Relaxed surfaces of Ni5Pt (Cmmm)

Miller indices refer to the conventional cell with roughly a = 3.6 Å, b = 10.8 Å, c = 3.6 Å. A slab's termination, or an adsorbate's site, needn't be the most stable one. Unless it was free, the lattice is the bulk crystal's, which may come from another functional.

A (131) slab (25 Ni and 5 Pt atoms, net moment 22.6 μB), relaxed in r2SCAN:
30
Lattice="5.071 0 0 1.2667 6.5525 0 0 0 22.5367" pbc="T T F"
Pt 1.268 5.074 7.111
Ni 3.804 5.125 7.149
Ni 1.287 0.722 7.188
Ni 3.785 0.722 7.191
Ni 2.518 2.825 7.162
Ni 5.09 2.821 7.163
Ni 2.537 1.375 9.184
Ni 5.072 1.377 9.184
Ni 1.269 3.611 9.192
Pt 3.805 3.605 9.203
Ni 2.533 5.819 9.219
Ni 5.074 5.819 9.217
Ni 1.269 6.463 11.243
Ni 3.806 6.463 11.224
Pt 1.269 2.137 11.268
Ni 3.804 2.137 11.268
Ni 2.535 4.364 11.294
Ni 5.069 4.365 11.313
Ni 1.269 0.664 13.345
Pt 3.803 0.67 13.334
Ni 1.271 5.009 13.318
Ni 3.802 5.008 13.319
Ni 2.537 2.898 13.353
Ni 5.071 2.9 13.352
Ni 1.25 3.553 15.349
Ni 3.823 3.553 15.345
Ni 2.519 1.454 15.374
Ni 5.091 1.45 15.375
Ni 5.072 5.703 15.388
Pt 2.536 5.754 15.426

A (010) slab (10 Ni and 2 Pt atoms, net moment 8.4 μB), relaxed in r2SCAN with the first 4 atoms held:
12
Lattice="3.5852 0 0 0 3.5862 0 0 0 23.0646" pbc="T T F"
Ni 0 0 10.617
Ni 1.793 1.793 10.619
Pt 1.793 0 12.446
Ni 0 1.793 12.446
Pt 1.793 1.793 7.126
Ni 0 0 7.226
Ni 1.793 0 8.931
Ni 0 1.793 8.931
Ni 0 0 14.287
Ni 1.793 1.793 14.29
Ni 1.793 0 15.887
Ni 0 1.793 15.877

A (151) slab (70 Ni and 14 Pt atoms, net moment 62.3 μB), relaxed in r2SCAN:
84
Lattice="5.071 0 0 2.5318 16.571 0 0 0 25.6498" pbc="T T F"
Pt 2.533 14.696 7.161
Ni 5.065 14.781 7.238
Ni 1.274 0.215 7.742
Ni 3.795 0.214 7.749
Ni 2.54 8.473 7.835
Ni 5.067 8.478 7.845
Ni 2.517 2.219 8.222
Ni 5.081 2.242 8.224
Ni 3.814 10.487 8.213
Ni 6.327 10.481 8.213
Pt 5.073 12.638 8.612
Pt 1.27 4.405 8.709
Ni 2.536 12.673 8.709
Ni 3.808 4.447 8.753
Ni 2.554 6.513 9.276
Ni 5.052 6.509 9.255
Ni 3.801 14.797 9.319
Ni 6.334 14.799 9.321
Ni 2.54 0.305 9.834
Ni 5.066 0.314 9.842
Ni 3.793 8.571 9.832
Ni 6.349 8.564 9.833
Ni 1.267 2.493 10.384
Pt 3.802 2.479 10.392
Pt 2.534 10.779 10.397
Ni 5.07 10.775 10.395
Ni 2.535 4.63 10.933
Ni 5.077 4.621 10.94
Ni 3.816 12.902 10.928
Ni 6.326 12.903 10.926
Ni 1.266 6.67 11.405
Ni 3.804 6.664 11.401
Ni 2.538 14.941 11.424
Ni 5.069 14.949 11.405
Pt 1.269 0.541 12.016
Ni 3.802 0.539 12.03
Ni 2.536 8.814 12.017
Pt 5.071 8.81 12.012
Ni 2.534 2.68 12.604
Ni 5.068 2.675 12.624
Ni 3.804 10.953 12.609
Ni 6.335 10.957 12.602
Ni 1.27 4.718 13.046
Ni 3.808 4.724 13.025
Ni 2.532 13.017 13.041
Ni 5.073 13.013 13.047
Pt 2.536 6.858 13.634
Ni 5.073 6.86 13.619
Ni 3.801 15.155 13.632
Pt 6.336 15.16 13.638
Ni 2.538 0.729 14.245
Ni 5.071 0.735 14.249
Ni 3.798 9.029 14.226
Ni 6.338 9.021 14.245
Ni 1.269 2.769 14.717
Ni 3.798 2.778 14.71
Ni 2.52 11.068 14.722
Ni 5.081 11.067 14.724
Ni 2.538 4.906 15.266
Pt 5.073 4.92 15.258
Pt 3.802 13.191 15.253
Ni 6.337 13.195 15.254
Ni 1.264 7.094 15.816
Ni 3.809 7.085 15.807
Ni 2.543 15.399 15.818
Ni 5.058 15.406 15.817
Ni 2.535 9.173 16.331
Ni 5.073 9.171 16.329
Ni 1.251 0.886 16.374
Ni 3.823 0.89 16.395
Pt 2.534 2.994 16.94
Ni 5.068 2.952 16.897
Ni 3.8 11.297 16.941
Pt 6.335 11.332 17.038
Ni 1.287 5.18 17.428
Ni 3.794 5.157 17.426
Ni 2.522 13.483 17.437
Ni 5.08 13.489 17.437
Ni 3.796 15.497 17.815
Ni 6.34 15.492 17.805
Ni 2.53 7.184 17.907
Ni 5.08 7.185 17.901
Ni 6.342 9.189 18.412
Pt 3.804 9.274 18.489

A (111) slab (25 Ni and 5 Pt atoms, net moment 22 μB), relaxed in r2SCAN:
30
Lattice="5.071 0 0 -1.2681 5.4843 0 0 0 25.7094" pbc="T T F"
Ni 1.303 1.464 7.281
Ni 3.777 1.475 7.259
Ni 1.272 4.937 7.887
Pt 3.803 4.895 7.858
Ni 0.002 2.885 8.73
Ni 2.537 2.886 8.739
Ni 1.268 0.894 9.561
Ni 3.809 0.895 9.57
Pt 1.266 4.304 10.409
Ni 3.805 4.296 10.375
Ni 0.003 2.229 11.201
Ni 2.54 2.224 11.181
Ni 1.267 0.319 12.043
Ni 3.809 0.317 12.034
Ni 1.27 3.726 12.855
Pt 3.805 3.726 12.855
Ni 2.54 1.648 13.666
Ni -0.002 1.651 13.675
Ni -0.001 5.228 14.528
Ni 2.536 5.223 14.508
Pt 1.273 3.148 15.301
Ni 3.805 3.156 15.334
Ni -0.002 1.073 16.139
Ni 2.539 1.074 16.149
Ni 0.003 4.566 16.971
Ni 2.537 4.567 16.98
Ni 1.267 2.515 17.822
Pt 3.807 2.557 17.851
Ni 2.505 0.504 18.428
Ni 0.03 0.492 18.451
